Relaxed structures from a DFT study of Sn on Al's site at the 1/2⟨110⟩ 60° dislocation in Al (Fm-3m)

They can include metastable forms and reference structures, such as a clean host or a free molecule. Learned potentials proposed many of the starting structures, and made any amorphous part.

The defect in the dipole's cell (Al629Sn), relaxed in PBEsol with the first 426 atoms held:
630
Lattice="43.3893 0 -0.7098 1.2841 27.7781 0.7352 0 0 8.5178" pbc="T T T"
Al 42.283 10.453 -0.291
Al 39.009 12.646 -0.262
Al 24.313 5.518 -0.17
Al 40.767 8.048 -0.192
Al 37.442 10.248 -0.186
Al 34.174 12.468 -0.155
Al 36.067 0.99 -0.058
Al 32.639 3.179 -0.118
Al 37.671 3.33 -0.068
Al 29.294 5.449 -0.14
Al 34.268 5.519 -0.109
Al 39.254 5.678 -0.104
Al 26.018 7.792 -0.125
Al 30.944 7.769 -0.119
Al 21.109 7.94 -0.125
Al 35.867 7.873 -0.133
Al 27.684 10.086 -0.096
Al 32.569 10.109 -0.125
Al 22.811 10.21 -0.08
Al 41.154 1.187 -0.003
Al 42.734 3.523 -0.03
Al 2.209 8.272 0.344
Al 3.698 10.674 0.251
Al 0.896 5.864 0.652
Al 2.873 1.386 0.794
Al 4.491 3.717 0.83
Al 39.265 24.295 0.781
Al 44.328 24.488 0.819
Al 40.845 26.63 0.753
Al 41.233 19.77 0.943
Al 42.745 22.14 0.854
Al 8.019 1.49 0.991
Al 42.991 15.171 1.014
Al 39.718 17.365 1.043
Al 13.153 1.408 1.09
Al 9.747 3.768 1.118
Al 6.125 5.994 1.135
Al 41.42 12.756 1.096
Al 38.171 14.949 1.142
Al 14.944 3.61 1.175
Al 21.814 5.596 1.242
Al 43.195 8.152 1.166
Al 39.868 10.345 1.187
Al 36.594 12.546 1.214
Al 35.153 3.246 1.332
Al 26.805 5.466 1.262
Al 31.78 5.468 1.298
Al 36.758 5.592 1.316
Al 16.768 5.804 1.251
Al 41.759 5.77 1.322
Al 11.492 6.012 1.274
Al 28.48 7.762 1.299
Al 33.406 7.808 1.298
Al 23.559 7.853 1.292
Al 18.676 8.045 1.302
Al 38.322 7.954 1.264
Al 13.914 8.303 1.338
Al 25.244 10.131 1.331
Al 30.127 10.079 1.312
Al 35.008 10.167 1.269
Al 38.609 1.086 1.392
Al 40.196 3.424 1.367
Al 9.278 8.399 1.398
Al 20.391 10.314 1.353
Al 15.6 10.571 1.396
Al 17.28 12.84 1.433
Al 10.841 10.766 1.463
Al 12.485 13.056 1.479
Al 14.131 15.335 1.505
Al 9.285 15.421 1.545
Al 15.8 17.611 1.541
Al 2.543 26.828 1.519
Al 4.59 8.361 1.597
Al 6.091 10.733 1.584
Al 7.673 13.087 1.55
Al 4.438 15.35 1.617
Al 1.169 17.57 1.647
Al 6.042 17.709 1.586
Al 10.927 17.733 1.557
Al 2.744 19.945 1.594
Al 12.593 20.028 1.586
Al 7.667 20.05 1.58
Al 4.342 22.299 1.57
Al 14.298 22.302 1.631
Al 9.317 22.37 1.6
Al 5.97 24.639 1.578
Al 7.621 26.969 1.622
Al 2.851 12.971 1.67
Al 16.026 24.549 1.694
Al 10.992 24.67 1.651
Al 12.698 26.944 1.728
Al 1.298 10.569 1.763
Al 1.9 3.621 2.147
Al 38.295 26.529 2.14
Al 0.314 1.288 2.159
Al 3.465 5.945 2.217
Al 41.802 24.394 2.223
Al 43.389 26.731 2.198
Al 5.437 1.463 2.298
Al 43.678 19.864 2.326
Al 40.24 22.048 2.268
Al 7.12 3.751 2.441
Al 43.83 12.869 2.449
Al 42.132 17.473 2.403
Al 38.805 19.665 2.425
Al 15.714 1.298 2.523
Al 10.59 1.477 2.476
Al 42.283 10.453 2.548
Al 40.58 15.061 2.495
Al 17.508 3.488 2.596
Al 12.357 3.721 2.583
Al 40.767 8.048 2.648
Al 39.009 12.646 2.577
Al 32.639 3.179 2.722
Al 29.294 5.449 2.7
Al 24.312 5.518 2.669
Al 34.268 5.519 2.73
Al 19.304 5.694 2.663
Al 39.254 5.678 2.736
Al 14.176 5.92 2.684
Al 8.78 6.023 2.666
Al 26.018 7.792 2.714
Al 30.943 7.769 2.72
Al 21.109 7.94 2.714
Al 35.867 7.873 2.706
Al 16.274 8.166 2.736
Al 27.684 10.086 2.743
Al 32.569 10.109 2.714
Al 37.442 10.248 2.653
Al 34.174 12.468 2.684
Al 36.067 0.99 2.781
Al 41.154 1.187 2.837
Al 37.671 3.33 2.771
Al 42.734 3.523 2.809
Al 11.592 8.408 2.785
Al 22.811 10.21 2.76
Al 17.988 10.436 2.791
Al 13.221 10.698 2.846
Al 19.672 12.708 2.832
Al 6.946 8.365 2.88
Al 8.466 10.761 2.934
Al 14.886 12.964 2.875
Al 10.078 13.096 2.929
Al 16.541 15.235 2.907
Al 11.711 15.399 2.942
Al 5.264 13.044 3.023
Al 6.861 15.402 2.995
Al 3.602 17.651 3.031
Al 8.484 17.739 2.988
Al 13.367 17.689 2.969
Al 5.204 20.01 3.003
Al 15.051 19.967 3.008
Al 10.131 20.057 3.002
Al 1.852 22.226 2.984
Al 6.83 22.35 3.002
Al 11.806 22.353 3.037
Al 3.457 24.572 2.968
Al 8.481 24.676 3.034
Al 5.082 26.911 2.983
Al 3.698 10.674 3.091
Al 2.017 15.271 3.087
Al 13.506 24.626 3.097
Al 10.161 26.978 3.105
Al 2.209 8.272 3.184
Al 15.237 26.868 3.173
Al 0.896 5.864 3.491
Al 2.873 1.386 3.633
Al 39.265 24.295 3.62
Al 40.845 26.63 3.592
Al 4.491 3.717 3.669
Al 42.745 22.14 3.694
Al 44.328 24.488 3.658
Al 8.019 1.49 3.83
Al 41.233 19.77 3.782
Al 13.153 1.408 3.929
Al 41.42 12.756 3.935
Al 42.991 15.171 3.853
Al 39.718 17.365 3.882
Al 14.944 3.61 4.014
Al 9.747 3.768 3.958
Al 6.125 5.994 3.974
Al 43.195 8.152 4.005
Al 39.868 10.345 4.027
Al 38.171 14.949 3.981
Al 26.805 5.466 4.102
Al 31.78 5.468 4.137
Al 21.814 5.596 4.082
Al 16.768 5.804 4.09
Al 11.492 6.012 4.114
Al 28.48 7.762 4.138
Al 33.406 7.808 4.137
Al 23.559 7.853 4.131
Al 18.676 8.045 4.142
Al 38.322 7.954 4.104
Al 35.008 10.167 4.108
Al 36.594 12.546 4.053
Al 38.609 1.086 4.231
Al 35.153 3.246 4.171
Al 40.196 3.424 4.206
Al 36.758 5.592 4.155
Al 41.759 5.77 4.161
Al 13.914 8.303 4.177
Al 9.278 8.399 4.238
Al 25.244 10.131 4.17
Al 30.127 10.079 4.152
Al 20.391 10.314 4.192
Al 15.6 10.571 4.235
Al 10.841 10.766 4.302
Al 17.28 12.84 4.272
Al 12.485 13.056 4.318
Al 14.131 15.335 4.344
Al 4.59 8.361 4.436
Al 6.091 10.733 4.423
Al 7.673 13.087 4.389
Al 9.285 15.421 4.384
Al 15.8 17.611 4.38
Al 6.042 17.709 4.425
Al 10.927 17.733 4.397
Al 2.744 19.945 4.433
Al 12.593 20.028 4.425
Al 7.667 20.05 4.419
Al 4.342 22.299 4.409
Al 9.317 22.37 4.44
Al 5.97 24.639 4.417
Al 2.543 26.828 4.358
Al 2.851 12.971 4.509
Al 4.438 15.35 4.456
Al 1.169 17.57 4.487
Al 14.298 22.302 4.47
Al 16.026 24.549 4.533
Al 10.992 24.67 4.49
Al 7.621 26.969 4.461
Al 1.298 10.569 4.602
Al 12.698 26.944 4.567
Al 0.314 1.288 4.998
Al 1.9 3.621 4.986
Al 38.295 26.529 4.98
Al 43.389 26.731 5.037
Al 5.437 1.463 5.137
Al 3.465 5.945 5.056
Al 40.24 22.048 5.107
Al 41.802 24.394 5.062
Al 42.132 17.473 5.243
Al 43.678 19.864 5.165
Al 10.59 1.477 5.316
Al 7.12 3.751 5.281
Al 43.83 12.869 5.289
Al 40.58 15.061 5.334
Al 38.805 19.665 5.265
Al 15.714 1.298 5.362
Al 17.508 3.488 5.436
Al 12.357 3.721 5.422
Al 42.283 10.453 5.387
Al 39.009 12.646 5.417
Al 29.294 5.449 5.539
Al 24.312 5.518 5.508
Al 19.304 5.694 5.502
Al 14.176 5.92 5.523
Al 8.78 6.023 5.506
Al 35.867 7.873 5.545
Al 40.767 8.048 5.487
Al 37.442 10.248 5.493
Al 34.174 12.468 5.523
Al 36.067 0.99 5.62
Al 32.639 3.179 5.561
Al 37.671 3.33 5.61
Al 42.734 3.523 5.648
Al 34.268 5.519 5.57
Al 39.254 5.678 5.575
Al 26.018 7.792 5.553
Al 30.944 7.769 5.56
Al 21.109 7.94 5.553
Al 16.274 8.166 5.576
Al 11.592 8.408 5.624
Al 27.684 10.086 5.582
Al 32.569 10.109 5.554
Al 22.811 10.21 5.599
Al 17.988 10.436 5.63
Al 41.154 1.187 5.676
Al 6.946 8.365 5.72
Al 13.221 10.698 5.685
Al 19.672 12.708 5.671
Al 14.886 12.964 5.714
Al 16.541 15.235 5.746
Al 8.466 10.761 5.773
Al 10.078 13.096 5.768
Al 6.861 15.402 5.835
Al 11.711 15.399 5.781
Al 8.484 17.739 5.827
Al 13.367 17.689 5.809
Al 5.204 20.01 5.842
Al 15.051 19.967 5.847
Al 10.131 20.057 5.841
Al 1.852 22.226 5.823
Al 6.83 22.35 5.841
Al 3.457 24.572 5.807
Al 5.082 26.911 5.823
Al 3.698 10.674 5.93
Al 5.264 13.044 5.863
Al 2.017 15.271 5.926
Al 3.602 17.651 5.871
Al 11.806 22.353 5.877
Al 13.506 24.626 5.936
Al 8.481 24.676 5.873
Al 10.161 26.978 5.945
Al 2.209 8.272 6.023
Al 15.237 26.868 6.012
Al 0.896 5.864 6.33
Al 40.845 26.63 6.432
Al 2.873 1.386 6.472
Al 4.491 3.717 6.508
Al 42.745 22.14 6.533
Al 39.265 24.295 6.459
Al 44.328 24.488 6.497
Al 41.233 19.77 6.622
Al 8.019 1.49 6.669
Al 42.991 15.171 6.692
Al 39.718 17.365 6.722
Al 13.153 1.408 6.769
Al 9.747 3.768 6.797
Al 6.125 5.994 6.814
Al 43.195 8.152 6.845
Al 41.42 12.756 6.775
Al 38.171 14.949 6.82
Al 14.944 3.61 6.853
Al 26.805 5.466 6.941
Al 21.814 5.596 6.921
Al 16.768 5.804 6.929
Al 38.322 7.954 6.943
Al 35.008 10.167 6.948
Al 39.868 10.345 6.866
Al 36.594 12.546 6.893
Al 35.153 3.246 7.01
Al 40.196 3.424 7.046
Al 31.78 5.468 6.976
Al 36.758 5.592 6.995
Al 41.759 5.77 7
Al 11.493 6.012 6.953
Al 28.48 7.762 6.977
Al 33.406 7.808 6.976
Al 23.559 7.853 6.971
Al 18.676 8.045 6.981
Al 13.914 8.303 7.016
Al 25.244 10.131 7.01
Al 30.127 10.079 6.991
Al 20.391 10.314 7.032
Al 38.609 1.086 7.071
Al 9.278 8.399 7.077
Al 15.6 10.571 7.074
Al 10.841 10.766 7.142
Al 17.28 12.84 7.112
Al 7.673 13.087 7.228
Al 12.485 13.056 7.157
Al 14.131 15.335 7.183
Al 9.285 15.421 7.223
Al 15.8 17.611 7.219
Al 10.927 17.733 7.236
Al 4.342 22.299 7.248
Al 2.543 26.828 7.197
Al 4.59 8.361 7.275
Al 6.091 10.733 7.262
Al 2.851 12.971 7.348
Al 4.438 15.35 7.295
Al 1.169 17.57 7.326
Al 6.042 17.709 7.265
Al 2.744 19.945 7.273
Al 12.593 20.028 7.264
Al 7.667 20.05 7.258
Al 14.298 22.302 7.31
Al 9.317 22.37 7.279
Al 5.97 24.639 7.256
Al 10.992 24.67 7.33
Al 7.621 26.969 7.301
Al 1.298 10.569 7.442
Al 16.026 24.549 7.372
Al 12.698 26.944 7.406
Al 0.314 1.288 7.838
Al 1.9 3.621 7.826
Al 38.295 26.529 7.819
Al 3.465 5.945 7.895
Al 40.24 22.048 7.947
Al 41.802 24.394 7.901
Al 43.389 26.731 7.876
Al 5.437 1.463 7.977
Al 43.678 19.864 8.005
Al 7.12 3.751 8.12
Al 43.83 12.869 8.128
Al 42.132 17.473 8.082
Al 38.805 19.665 8.104
Al 15.714 1.298 8.202
Al 10.59 1.477 8.155
Al 40.58 15.061 8.174
Al 17.508 3.488 8.275
Al 12.357 3.721 8.262
Al 19.304 5.694 8.341
Al 8.78 6.023 8.345
Al 14.176 5.92 8.362
Al 16.274 8.166 8.415
Al 11.592 8.408 8.464
Al 17.988 10.436 8.47
Al 13.221 10.698 8.524
Al 19.672 12.708 8.511
Al 6.946 8.365 8.559
Al 8.466 10.761 8.613
Al 14.886 12.964 8.553
Al 10.078 13.096 8.607
Al 16.541 15.235 8.586
Al 11.711 15.399 8.621
Al 13.367 17.689 8.648
Al 3.457 24.572 8.647
Al 5.264 13.044 8.702
Al 6.861 15.402 8.674
Al 3.602 17.651 8.71
Al 8.484 17.739 8.667
Al 5.204 20.01 8.681
Al 15.051 19.967 8.687
Al 10.131 20.057 8.68
Al 1.852 22.226 8.663
Al 6.83 22.35 8.681
Al 11.806 22.353 8.716
Al 8.481 24.676 8.713
Al 5.082 26.911 8.662
Al 2.017 15.271 8.766
Al 13.506 24.626 8.776
Al 10.161 26.978 8.784
Al 15.237 26.868 8.852
Al 25.916 0.872 -0.255
Al 20.82 1.067 -0.302
Al 27.62 3.148 -0.184
Al 22.583 3.277 -0.231
Al 31.003 0.864 -0.15
Al 29.328 12.391 -0.085
Al 30.941 14.727 -0.093
Al 24.477 12.479 -0.045
Al 26.124 14.745 -0.021
Sn 27.192 21.837 0.193
Al 23.642 24.221 0.293
Al 32.573 21.821 0.388
Al 29.022 24.108 0.381
Al 25.445 26.433 0.38
Al 30.643 26.359 0.499
Al 34.156 24.115 0.653
Al 35.748 26.439 0.674
Al 37.722 21.954 0.818
Al 23.368 0.964 1.132
Al 18.269 1.181 1.11
Al 36.402 19.548 1.108
Al 28.453 0.84 1.212
Al 25.107 3.193 1.208
Al 20.051 3.377 1.18
Al 34.916 17.141 1.203
Al 33.535 0.913 1.323
Al 30.129 3.144 1.272
Al 31.752 12.415 1.304
Al 33.351 14.771 1.274
Al 26.9 12.413 1.357
Al 22.067 12.581 1.393
Al 28.537 14.703 1.368
Al 23.718 14.845 1.423
Al 30.145 17.047 1.36
Al 25.377 17.086 1.45
Al 31.676 19.43 1.396
Al 18.938 15.112 1.468
Al 20.621 17.383 1.507
Al 27.018 19.31 1.515
Al 22.331 19.652 1.561
Al 17.499 19.879 1.586
Al 24.328 21.904 1.631
Al 19.287 22.128 1.64
Al 29.988 21.801 1.675
Al 21.085 24.341 1.706
Al 26.203 24.154 1.769
Al 28.028 26.337 1.841
Al 22.884 26.535 1.782
Al 17.779 26.765 1.767
Al 31.56 24.091 1.914
Al 33.195 26.372 2.024
Al 35.164 21.874 2.113
Al 36.717 24.199 2.162
Al 20.819 1.068 2.537
Al 37.315 17.248 2.534
Al 25.916 0.872 2.586
Al 22.582 3.278 2.607
Al 35.762 14.846 2.628
Al 30.989 0.85 2.691
Al 27.619 3.148 2.657
Al 30.941 14.727 2.747
Al 32.523 17.078 2.708
Al 34.022 19.453 2.685
Al 29.328 12.39 2.755
Al 24.478 12.479 2.795
Al 26.124 14.748 2.82
Al 27.773 17.012 2.837
Al 21.33 14.981 2.866
Al 23.009 17.252 2.901
Al 18.218 17.506 2.946
Al 29.331 19.429 2.877
Al 24.705 19.528 2.953
Al 19.931 19.775 2.997
Al 27.04 21.803 3.086
Al 21.805 22.02 3.054
Al 16.789 22.224 3.058
Al 23.633 24.228 3.137
Al 18.548 24.451 3.122
Al 32.523 21.827 3.23
Al 28.847 24.031 3.199
Al 25.441 26.437 3.226
Al 20.326 26.652 3.193
Al 30.592 26.318 3.338
Al 34.135 24.106 3.498
Al 35.743 26.436 3.515
Al 37.724 21.952 3.655
Al 18.269 1.181 3.949
Al 36.405 19.544 3.944
Al 28.449 0.832 4.05
Al 23.364 0.97 3.969
Al 25.106 3.194 4.048
Al 20.051 3.376 4.019
Al 34.916 17.141 4.041
Al 30.128 3.142 4.111
Al 31.752 12.414 4.143
Al 33.351 14.771 4.112
Al 33.527 0.908 4.161
Al 26.901 12.413 4.196
Al 22.068 12.584 4.232
Al 28.539 14.703 4.208
Al 30.145 17.056 4.197
Al 31.661 19.444 4.242
Al 23.72 14.851 4.263
Al 18.939 15.112 4.307
Al 25.383 17.112 4.287
Al 20.62 17.384 4.346
Al 27.03 19.367 4.332
Al 22.337 19.656 4.399
Al 17.497 19.878 4.425
Al 29.814 21.794 4.493
Al 24.379 21.911 4.46
Al 19.284 22.127 4.478
Al 21.078 24.341 4.545
Al 26.221 24.115 4.576
Al 22.876 26.539 4.621
Al 17.78 26.765 4.606
Al 31.486 24.051 4.748
Al 28.019 26.326 4.685
Al 35.181 21.869 4.95
Al 33.172 26.353 4.861
Al 36.725 24.2 4.998
Al 25.915 0.873 5.424
Al 20.818 1.068 5.377
Al 22.582 3.277 5.448
Al 37.315 17.248 5.373
Al 30.986 0.846 5.528
Al 27.619 3.148 5.494
Al 35.763 14.845 5.467
Al 32.522 17.077 5.545
Al 34.027 19.447 5.518
Al 29.328 12.39 5.593
Al 24.478 12.48 5.633
Al 30.941 14.727 5.585
Al 26.124 14.752 5.656
Al 21.33 14.981 5.704
Al 27.773 17.021 5.665
Al 23.008 17.252 5.739
Al 29.332 19.424 5.736
Al 18.218 17.505 5.786
Al 24.705 19.526 5.796
Al 19.93 19.774 5.834
Al 27.037 21.768 5.813
Al 21.803 22.019 5.887
Al 16.789 22.224 5.897
Al 23.631 24.227 5.965
Al 18.547 24.452 5.962
Al 25.435 26.446 6.048
Al 20.326 26.651 6.034
Al 32.562 21.824 6.052
Al 28.833 24.009 6.063
Al 30.583 26.308 6.178
Al 34.163 24.111 6.328
Al 35.75 26.44 6.35
Al 37.726 21.952 6.495
Al 23.366 0.965 6.812
Al 18.269 1.181 6.789
Al 36.405 19.545 6.784
Al 28.448 0.836 6.886
Al 30.128 3.142 6.948
Al 25.106 3.194 6.887
Al 20.051 3.377 6.859
Al 34.916 17.139 6.88
Al 33.536 0.914 6.999
Al 26.9 12.414 7.035
Al 31.752 12.415 6.982
Al 28.537 14.706 7.045
Al 33.351 14.77 6.952
Al 30.144 17.049 7.037
Al 22.067 12.582 7.07
Al 23.718 14.846 7.101
Al 18.938 15.112 7.146
Al 25.378 17.092 7.124
Al 31.68 19.428 7.072
Al 20.62 17.383 7.185
Al 27.022 19.318 7.156
Al 22.33 19.651 7.237
Al 17.499 19.879 7.264
Al 30.003 21.794 7.324
Al 24.322 21.896 7.291
Al 19.288 22.128 7.316
Al 26.174 24.159 7.375
Al 21.086 24.34 7.385
Al 17.78 26.765 7.446
Al 28.016 26.327 7.525
Al 22.883 26.535 7.461
Al 31.582 24.084 7.582
Al 33.203 26.373 7.695
Al 35.181 21.87 7.79
Al 36.723 24.2 7.839
Al 37.314 17.249 8.212
Al 35.763 14.846 8.307
Al 32.524 17.073 8.386
Al 34.029 19.446 8.359
Al 21.328 14.979 8.544
Al 27.771 17.013 8.51
Al 23.006 17.246 8.579
Al 18.218 17.505 8.625
Al 29.345 19.403 8.561
Al 24.693 19.5 8.633
Al 19.928 19.773 8.675
Al 21.792 22.017 8.73
Al 16.79 22.224 8.736
Al 18.549 24.451 8.8
Al 20.328 26.65 8.872
